Relaxed structures from a DFT study of these cases:
- tricarbonyl(trimethylenemethane)ruthenium adsorbed on a full inhibitor layer of 2,2,6,6-tetramethyl-3,5-heptanedione (enol) (bound by Hthd + OH* → C11H19O2* + H2O; 1.4 per nm²) on amorphous SiO2 with 4.1 OH per nm²
- the reaction O-H* + Ru(tmm)(CO)3 → O-Ru(CO)3(tmm·H)* (Ru(tmm)(CO)3 = tricarbonyl(trimethylenemethane)ruthenium) at a full inhibitor layer of 2,2,6,6-tetramethyl-3,5-heptanedione (enol) (bound by Hthd + OH* → C11H19O2* + H2O; 1.4 per nm²) on amorphous SiO2 with 4.1 OH per nm²
- the reaction Ru(tmm)(CO)3 → Ru(tmm)(CO)2* + CO (Ru(tmm)(CO)3 = tricarbonyl(trimethylenemethane)ruthenium) at a full inhibitor layer of 2,2,6,6-tetramethyl-3,5-heptanedione (enol) (bound by Hthd + OH* → C11H19O2* + H2O; 1.4 per nm²) on amorphous SiO2 with 4.1 OH per nm²
- the reaction [C11H19O2]* + Ru(tmm)(CO)3 → [C11H19O2]Ru(tmm)(CO)2* + CO (Ru(tmm)(CO)3 = tricarbonyl(trimethylenemethane)ruthenium) at a full inhibitor layer of 2,2,6,6-tetramethyl-3,5-heptanedione (enol) (bound by Hthd + OH* → C11H19O2* + H2O; 1.4 per nm²) on amorphous SiO2 with 4.1 OH per nm²
- tricarbonyl(trimethylenemethane)ruthenium adsorbed on a full inhibitor layer of 2,2,6,6-tetramethyl-3,5-heptanedione (enol) (bound by Hthd + OH* → C11H19O2* + H2O; 1.4 per nm²), less one molecule per cell, on amorphous SiO2 with 4.1 OH per nm²
- the reaction O-H* + Ru(tmm)(CO)3 → O-Ru(CO)3(tmm·H)* (Ru(tmm)(CO)3 = tricarbonyl(trimethylenemethane)ruthenium) at a full inhibitor layer of 2,2,6,6-tetramethyl-3,5-heptanedione (enol) (bound by Hthd + OH* → C11H19O2* + H2O; 1.4 per nm²), less one molecule per cell, on amorphous SiO2 with 4.1 OH per nm²
- the reaction Ru(tmm)(CO)3 → Ru(tmm)(CO)2* + CO (Ru(tmm)(CO)3 = tricarbonyl(trimethylenemethane)ruthenium) at a full inhibitor layer of 2,2,6,6-tetramethyl-3,5-heptanedione (enol) (bound by Hthd + OH* → C11H19O2* + H2O; 1.4 per nm²), less one molecule per cell, on amorphous SiO2 with 4.1 OH per nm²
- the reaction [C11H19O2]* + Ru(tmm)(CO)3 → [C11H19O2]Ru(tmm)(CO)2* + CO (Ru(tmm)(CO)3 = tricarbonyl(trimethylenemethane)ruthenium) at a full inhibitor layer of 2,2,6,6-tetramethyl-3,5-heptanedione (enol) (bound by Hthd + OH* → C11H19O2* + H2O; 1.4 per nm²), less one molecule per cell, on amorphous SiO2 with 4.1 OH per nm²

They can include metastable forms and reference structures, such as a clean host or a free molecule. Learned potentials proposed many of the starting structures, and made any amorphous part.

A slab (C18H36O64RuSi29), relaxed in r2SCAN+rVV10 with the first 34 atoms held:
148
Lattice="12.0481 0 0 -0.1842 12.0409 0 0 0 27.5" pbc="T T F"
H 6.495 8.504 6
H 1.397 2.37 6.221
H 5.891 4.253 6.189
H 11.44 11.547 6.235
O 0.269 11.591 6.618
O 0.771 2.226 6.933
O 8.161 3.645 7.092
H 10.633 4.226 7.212
Si 6.606 3.958 7.436
Si 6.571 8.685 7.449
Si 0.771 0.764 7.654
O 7.192 10.182 7.743
H 2.94 4.14 7.884
Si 9.444 3.98 8.027
O 5.941 2.668 8.148
O 7.549 7.546 8.092
O 5.076 8.57 8.086
O 2.237 0.405 8.21
O 6.488 5.182 8.481
O 9.145 0.083 8.704
O 11.695 0.874 8.784
O 9.067 5.368 8.81
O 3.884 10.753 8.875
O 9.703 2.679 8.951
Si 7.654 6.183 8.968
Si 7.948 10.878 9
Si 3.326 0.06 9.347
Si 10.2 1.178 9.301
Si 4.285 9.267 9.312
O 8.806 9.659 9.647
O 2.968 8.441 9.835
O 6.863 11.426 10.101
O 5.329 9.28 10.562
O 2.308 11.819 10.685
Si 3.011 4.292 9.337
O 3.036 5.889 9.471
O 4.479 1.156 9.661
Si 5.367 2.509 9.661
O 4.375 3.729 9.997
O 1.791 3.614 10.169
O 7.321 6.451 10.528
Si 2.86 7.022 10.576
O 6.572 2.625 10.751
O 10.312 1.041 10.892
Si 9.188 9.484 11.225
O 1.415 6.79 11.275
O 10.662 10.024 11.527
O 11.732 3.186 11.589
O 4.133 7.043 11.595
Si 1.295 3.302 11.686
O 9.005 7.97 11.743
Si 7.089 11.498 11.706
O 9.078 3.144 11.842
Si 4.973 8.41 11.921
Si 10.468 2.245 11.962
Si 7.6 2.441 11.99
Si 7.665 7.083 11.972
Si 2.005 0.289 12.136
O 7.931 0.868 12.079
O 8.151 10.361 12.108
O 1.999 1.925 12.219
O 0.315 11.831 12.343
O 6.413 7.986 12.51
O 1.658 4.579 12.657
Si 1.156 6.135 12.74
O 5.834 11.343 12.716
Si 11.412 10.631 12.826
O 4.003 9.264 12.888
O 7.929 5.971 13.094
O 11.683 6.2 13.307
O 0.275 9.39 13.342
O 2.736 11.614 13.275
O 10.689 1.674 13.412
O 7.026 2.864 13.437
H 9.392 3.924 13.575
O 1.936 7.187 13.726
O 10.38 11.232 13.93
Si 3.381 10.293 13.972
Si 1.152 8.489 14.358
H 7.988 10.377 14.437
Si 5.954 11.365 14.366
O 9.41 4.309 14.464
Si 8.562 5.712 14.57
Si 10.283 0.659 14.681
H 5.706 7.331 14.725
Si 7.332 2.04 14.84
O 6.253 0.828 14.905
O 8.788 1.34 14.866
H 2.041 1.919 14.916
Si 11.269 6.539 14.872
O 9.683 6.872 14.894
O 2.306 9.489 14.904
O 7.136 10.389 14.888
O 4.568 10.77 14.949
H 5.005 5.736 15.078
H 4.017 7.191 15.224
H 1.341 3.477 15.375
C 5.024 6.785 15.37
O 0.091 7.824 15.397
O 11.745 1.21 15.453
H 11.113 4.512 15.587
C 1.943 2.639 15.727
O 7.485 5.597 15.73
O 11.641 5.285 15.839
H 7.165 3.984 15.906
H 2.942 3.012 15.965
O 7.039 3.016 16.079
O 9.712 11.785 16.217
H 6.477 8.767 16.445
H 2.205 0.024 16.604
C 12.007 1.444 16.701
C 5.351 6.975 16.812
C 1.341 2 16.979
H 7.302 11.592 17.12
C 6.126 8.086 17.212
H 4.652 5.02 17.345
C 10.093 0.175 17.407
C 2.206 0.786 17.386
H 8.91 9.727 17.403
H 3.236 1.118 17.53
C 11.11 1.09 17.699
C 5.077 5.939 17.733
Ru 7.338 6.213 17.727
C 9.147 6.874 17.755
H 0.689 3.884 17.853
O 10.217 7.222 17.927
H 7.616 1.045 18.062
C 1.308 3.025 18.117
C 7.564 12.003 18.094
H 5.979 8.53 18.19
H 1.847 0.334 18.312
H 2.325 3.383 18.293
C 7.827 4.466 18.383
C 9.157 10.093 18.399
C 9.006 11.616 18.466
H 10.176 9.785 18.64
H 11.306 1.37 18.718
H 4.82 6.168 18.76
H 6.882 11.595 18.843
O 8.12 3.513 18.935
H 0.947 2.597 19.053
H 8.479 9.631 19.122
C 7.153 6.782 19.483
C 9.513 0.072 19.873
H 9.399 1.154 19.954
H 10.341 11.84 20.179
O 7.045 7.15 20.562
H 8.635 11.653 20.578

A slab (C11H30O61Si29), relaxed in r2SCAN+rVV10 with the first 34 atoms held:
131
Lattice="12.0481 0 0 -0.1842 12.0409 0 0 0 27.5" pbc="T T F"
H 6.495 8.504 6
H 1.397 2.37 6.221
H 5.891 4.253 6.189
H 11.44 11.547 6.235
O 0.269 11.591 6.618
O 0.771 2.226 6.933
O 8.161 3.645 7.092
H 10.633 4.226 7.212
Si 6.606 3.958 7.436
Si 6.571 8.685 7.449
Si 0.771 0.764 7.654
O 7.192 10.182 7.743
H 2.94 4.14 7.884
Si 9.444 3.98 8.027
O 5.941 2.668 8.148
O 7.549 7.546 8.092
O 5.076 8.57 8.086
O 2.237 0.405 8.21
O 6.488 5.182 8.481
O 9.145 0.083 8.704
O 11.695 0.874 8.784
O 9.067 5.368 8.81
O 3.884 10.753 8.875
O 9.703 2.679 8.951
Si 7.654 6.183 8.968
Si 7.948 10.878 9
Si 3.326 0.06 9.347
Si 10.2 1.178 9.301
Si 4.285 9.267 9.312
O 8.806 9.659 9.647
O 2.968 8.441 9.835
O 6.863 11.426 10.101
O 5.329 9.28 10.562
O 2.308 11.819 10.685
Si 3.001 4.287 9.337
O 3.009 5.885 9.462
O 4.474 1.16 9.662
Si 5.366 2.513 9.665
O 4.37 3.734 9.992
O 1.788 3.604 10.179
O 7.322 6.421 10.537
Si 2.858 7.018 10.57
O 6.549 2.629 10.779
O 10.318 1.056 10.899
Si 9.21 9.482 11.213
O 1.418 6.784 11.286
O 10.7 9.995 11.495
O 11.726 3.191 11.617
O 4.143 7.027 11.573
Si 1.287 3.292 11.693
O 9.012 7.965 11.707
Si 7.106 11.481 11.712
O 9.056 3.14 11.821
Si 4.968 8.401 11.909
Si 10.44 2.268 11.979
Si 7.594 2.448 12.011
Si 7.664 7.096 11.957
Si 2.023 0.285 12.138
O 7.903 0.866 12.099
O 8.2 10.375 12.093
O 1.994 1.919 12.24
O 0.347 11.799 12.356
O 6.416 8.008 12.488
O 1.662 4.565 12.673
Si 1.176 6.123 12.748
O 5.867 11.266 12.739
Si 11.439 10.593 12.801
O 3.973 9.238 12.864
O 7.94 6.07 13.174
O 11.704 6.168 13.341
O 0.275 9.335 13.332
O 2.777 11.613 13.258
O 10.689 1.674 13.43
O 7.037 2.848 13.478
O 1.963 7.164 13.733
O 10.417 11.212 13.898
Si 3.388 10.277 13.954
Si 1.184 8.47 14.354
Si 5.969 11.311 14.385
Si 10.248 0.616 14.638
Si 8.222 6.513 14.721
O 9.691 7.234 14.746
Si 11.18 6.65 14.816
O 6.246 0.775 14.918
O 8.77 1.279 14.879
Si 7.314 1.992 14.854
O 2.301 9.501 14.894
O 7.157 10.343 14.924
O 4.58 10.706 14.939
H 7.041 8.409 15.062
H 2.103 1.015 15.182
O 7.105 7.482 15.342
H 7.988 10.718 15.26
O 0.139 7.797 15.411
O 11.544 1.175 15.605
H 0.937 3.148 15.673
O 8.308 5.191 15.669
H 11.779 4.702 15.818
O 11.086 5.368 15.829
H 9.222 4.968 15.913
O 7.048 2.903 16.146
H 7.368 3.822 16.07
O 9.515 11.507 16.108
C 2.339 0.894 16.238
H 3.311 1.356 16.424
H 2.234 11.869 16.461
H 8.877 9.028 16.584
C 1.177 3.052 16.736
C 12.001 0.886 16.795
H 2.14 3.533 16.912
C 1.267 1.567 17.115
H 0.424 3.56 17.345
C 10.013 11.371 17.268
H 7.32 10.898 17.388
H 10.355 8.667 17.479
C 11.366 0.018 17.649
C 9.328 9.028 17.573
H 8.768 8.329 18.197
C 9.291 10.425 18.21
C 7.838 10.91 18.345
C 1.654 1.437 18.586
H 11.595 11.895 18.627
H 7.796 11.925 18.748
H 2.588 1.975 18.755
H 1.823 0.397 18.868
H 7.304 10.247 19.027
H 0.894 1.861 19.245
H 10.957 9.996 19.556
C 9.931 10.367 19.596
H 9.927 11.341 20.089
H 9.358 9.678 20.217

A slab (C18H36O64RuSi29), relaxed in r2SCAN+rVV10 with the first 34 atoms held:
148
Lattice="12.0481 0 0 -0.1842 12.0409 0 0 0 27.5" pbc="T T F"
H 6.495 8.504 6
H 1.397 2.37 6.221
H 5.891 4.253 6.189
H 11.44 11.547 6.235
O 0.269 11.591 6.618
O 0.771 2.226 6.933
O 8.161 3.645 7.092
H 10.633 4.226 7.212
Si 6.606 3.958 7.436
Si 6.571 8.685 7.449
Si 0.771 0.764 7.654
O 7.192 10.182 7.743
H 2.94 4.14 7.884
Si 9.444 3.98 8.027
O 5.941 2.668 8.148
O 7.549 7.546 8.092
O 5.076 8.57 8.086
O 2.237 0.405 8.21
O 6.488 5.182 8.481
O 9.145 0.083 8.704
O 11.695 0.874 8.784
O 9.067 5.368 8.81
O 3.884 10.753 8.875
O 9.703 2.679 8.951
Si 7.654 6.183 8.968
Si 7.948 10.878 9
Si 3.326 0.06 9.347
Si 10.2 1.178 9.301
Si 4.285 9.267 9.312
O 8.806 9.659 9.647
O 2.968 8.441 9.835
O 6.863 11.426 10.101
O 5.329 9.28 10.562
O 2.308 11.819 10.685
Si 2.998 4.284 9.338
O 3.006 5.882 9.465
O 4.475 1.159 9.662
Si 5.363 2.512 9.66
O 4.369 3.732 9.996
O 1.786 3.595 10.177
O 7.316 6.422 10.533
Si 2.857 7.018 10.57
O 6.559 2.629 10.758
O 10.326 1.057 10.899
Si 9.211 9.488 11.216
O 1.418 6.784 11.288
O 10.693 10.011 11.521
O 11.74 3.183 11.645
O 4.144 7.027 11.571
Si 1.302 3.285 11.698
O 9.014 7.966 11.7
Si 7.105 11.482 11.714
O 9.069 3.142 11.808
Si 7.664 7.101 11.947
Si 4.97 8.399 11.91
Si 10.449 2.261 11.989
Si 7.609 2.448 11.979
Si 2.029 0.28 12.143
O 7.911 0.868 12.093
O 8.191 10.371 12.095
O 2.01 1.914 12.24
O 0.353 11.8 12.377
O 6.419 8.009 12.488
O 1.699 4.564 12.663
Si 1.196 6.116 12.752
Si 11.436 10.601 12.831
O 5.872 11.285 12.752
O 3.985 9.237 12.871
O 7.944 6.066 13.155
O 2.791 11.609 13.254
O 10.659 1.662 13.441
O 7.031 2.857 13.439
O 11.734 6.129 13.365
O 0.267 9.333 13.353
O 1.98 7.169 13.726
O 10.426 11.22 13.941
Si 3.398 10.278 13.959
O 4.849 5.197 14.21
Si 1.197 8.469 14.358
Si 5.971 11.326 14.4
C 4.329 4.239 14.497
Si 10.237 0.627 14.681
Si 8.253 6.513 14.69
O 9.722 7.218 14.713
Si 7.3 2.003 14.808
Si 11.208 6.631 14.832
O 6.228 0.804 14.924
O 8.757 1.33 14.914
O 2.311 9.501 14.896
O 7.18 10.385 14.931
O 4.588 10.711 14.946
H 2.109 1.215 15.095
H 7.073 8.403 15.09
O 7.147 7.471 15.348
H 7.971 10.771 15.348
O 0.169 7.776 15.419
O 11.509 1.229 15.641
O 8.35 5.167 15.612
H 0.879 3.223 15.81
H 7.428 3.932 15.885
H 9.252 4.986 15.932
O 11.073 5.38 15.875
O 6.99 3.048 16.018
H 11.791 4.753 16.001
C 2.393 1.033 16.131
O 9.49 11.553 16.14
H 3.327 1.566 16.325
H 2.392 12.008 16.274
H 9.082 8.927 16.465
C 0.024 0.809 16.748
C 1.105 3.044 16.865
C 1.305 1.538 17.094
H 2.028 3.571 17.111
C 10.113 11.265 17.216
H 10.606 8.606 17.3
C 9.563 8.899 17.44
H 7.432 10.692 17.422
H 0.302 3.43 17.5
H 4.769 4.752 17.489
C 11.358 11.844 17.515
H 7.058 5.612 17.887
H 9.062 8.14 18.045
C 9.458 10.26 18.147
O 5.215 0.145 18.236
C 5.81 1.129 18.164
Ru 6.708 2.785 18.219
C 4.887 4.11 18.355
C 7.982 10.619 18.358
H 11.852 11.576 18.43
C 1.743 1.288 18.536
C 8.426 2.15 18.601
H 1.988 0.239 18.707
H 2.651 1.858 18.733
H 3.992 3.623 18.722
C 7.131 4.941 18.736
O 9.482 1.818 18.94
H 7.88 11.561 18.895
H 7.511 9.835 18.955
H 0.977 1.596 19.25
C 5.937 4.384 19.278
H 7.985 5.079 19.388
H 11.174 9.817 19.429
C 10.149 10.183 19.508
H 10.154 11.151 20.011
H 9.6 9.48 20.137
C 6.162 3.322 20.233
H 5.3 2.795 20.626
H 6.994 3.417 20.92

A slab (C17H36O63RuSi29), relaxed in r2SCAN+rVV10 with the first 34 atoms held:
146
Lattice="12.0481 0 0 -0.1842 12.0409 0 0 0 27.5" pbc="T T F"
H 6.495 8.504 6
H 1.397 2.37 6.221
H 5.891 4.253 6.189
H 11.44 11.547 6.235
O 0.269 11.591 6.618
O 0.771 2.226 6.933
O 8.161 3.645 7.092
H 10.633 4.226 7.212
Si 6.606 3.958 7.436
Si 6.571 8.685 7.449
Si 0.771 0.764 7.654
O 7.192 10.182 7.743
H 2.94 4.14 7.884
Si 9.444 3.98 8.027
O 5.941 2.668 8.148
O 7.549 7.546 8.092
O 5.076 8.57 8.086
O 2.237 0.405 8.21
O 6.488 5.182 8.481
O 9.145 0.083 8.704
O 11.695 0.874 8.784
O 9.067 5.368 8.81
O 3.884 10.753 8.875
O 9.703 2.679 8.951
Si 7.654 6.183 8.968
Si 7.948 10.878 9
Si 3.326 0.06 9.347
Si 10.2 1.178 9.301
Si 4.285 9.267 9.312
O 8.806 9.659 9.647
O 2.968 8.441 9.835
O 6.863 11.426 10.101
O 5.329 9.28 10.562
O 2.308 11.819 10.685
Si 2.998 4.285 9.339
O 3.008 5.883 9.465
O 4.475 1.158 9.661
Si 5.363 2.512 9.661
O 4.369 3.732 9.994
O 1.785 3.597 10.178
O 7.316 6.424 10.533
Si 2.858 7.018 10.571
O 6.561 2.63 10.757
O 10.326 1.057 10.899
Si 9.212 9.489 11.216
O 1.421 6.779 11.292
O 10.694 10.011 11.519
O 11.741 3.181 11.645
O 4.145 7.029 11.572
Si 1.302 3.287 11.7
O 9.014 7.967 11.7
Si 7.105 11.482 11.714
O 9.069 3.142 11.807
Si 7.665 7.102 11.947
Si 4.97 8.402 11.91
Si 10.448 2.26 11.99
Si 7.609 2.45 11.981
Si 2.028 0.28 12.143
O 7.909 0.869 12.093
O 8.193 10.372 12.095
O 2.011 1.914 12.24
O 0.352 11.8 12.376
O 6.42 8.01 12.488
O 1.7 4.561 12.668
Si 1.201 6.114 12.757
Si 11.436 10.601 12.83
O 5.873 11.282 12.753
O 3.984 9.24 12.87
O 7.942 6.065 13.153
O 2.791 11.611 13.255
O 10.658 1.661 13.443
O 7.033 2.859 13.44
O 11.738 6.127 13.371
O 0.268 9.333 13.35
O 1.981 7.173 13.728
O 10.425 11.219 13.939
Si 3.398 10.28 13.96
Si 1.196 8.471 14.358
Si 5.971 11.327 14.401
Si 10.234 0.624 14.68
Si 8.255 6.51 14.689
O 9.722 7.217 14.708
Si 7.299 2.003 14.808
Si 11.209 6.633 14.835
O 6.224 0.806 14.92
O 8.754 1.321 14.913
O 2.31 9.505 14.896
O 7.178 10.386 14.934
O 4.587 10.712 14.946
H 2.1 1.248 15.096
H 7.072 8.399 15.089
O 7.144 7.465 15.343
O 0.167 7.781 15.42
H 7.968 10.77 15.354
O 11.504 1.223 15.645
O 8.352 5.164 15.61
H 0.847 3.229 15.849
H 7.422 3.928 15.889
H 9.252 4.986 15.936
O 11.072 5.388 15.884
O 6.991 3.042 16.022
H 11.794 4.768 16.025
C 2.39 1.054 16.128
O 9.486 11.543 16.141
H 3.319 1.592 16.333
H 2.402 12.029 16.253
H 9.071 8.912 16.465
C 0.023 0.793 16.747
C 1.076 3.036 16.9
C 1.297 1.529 17.102
H 1.99 3.573 17.159
C 10.115 11.245 17.211
H 10.599 8.586 17.29
C 9.558 8.881 17.436
H 7.433 10.68 17.431
H 0.265 3.398 17.539
H 4.774 4.708 17.498
C 11.365 11.816 17.503
H 7.059 5.591 17.889
H 9.059 8.123 18.044
C 9.461 10.242 18.144
O 5.236 0.122 18.225
C 5.834 1.106 18.162
Ru 6.73 2.762 18.223
C 4.901 4.072 18.368
C 7.987 10.605 18.364
H 11.863 11.542 18.414
C 1.742 1.259 18.538
C 8.454 2.134 18.591
H 1.999 0.21 18.69
H 2.644 1.835 18.743
H 4.012 3.581 18.742
C 7.14 4.92 18.737
O 9.513 1.807 18.926
H 7.891 11.548 18.902
H 7.518 9.823 18.963
H 0.974 1.546 19.259
C 5.954 4.355 19.286
H 7.996 5.066 19.386
H 11.182 9.79 19.418
C 10.159 10.161 19.502
H 10.172 11.13 20.005
H 9.611 9.461 20.134
C 6.192 3.297 20.24
H 5.337 2.762 20.638
H 7.028 3.398 20.922
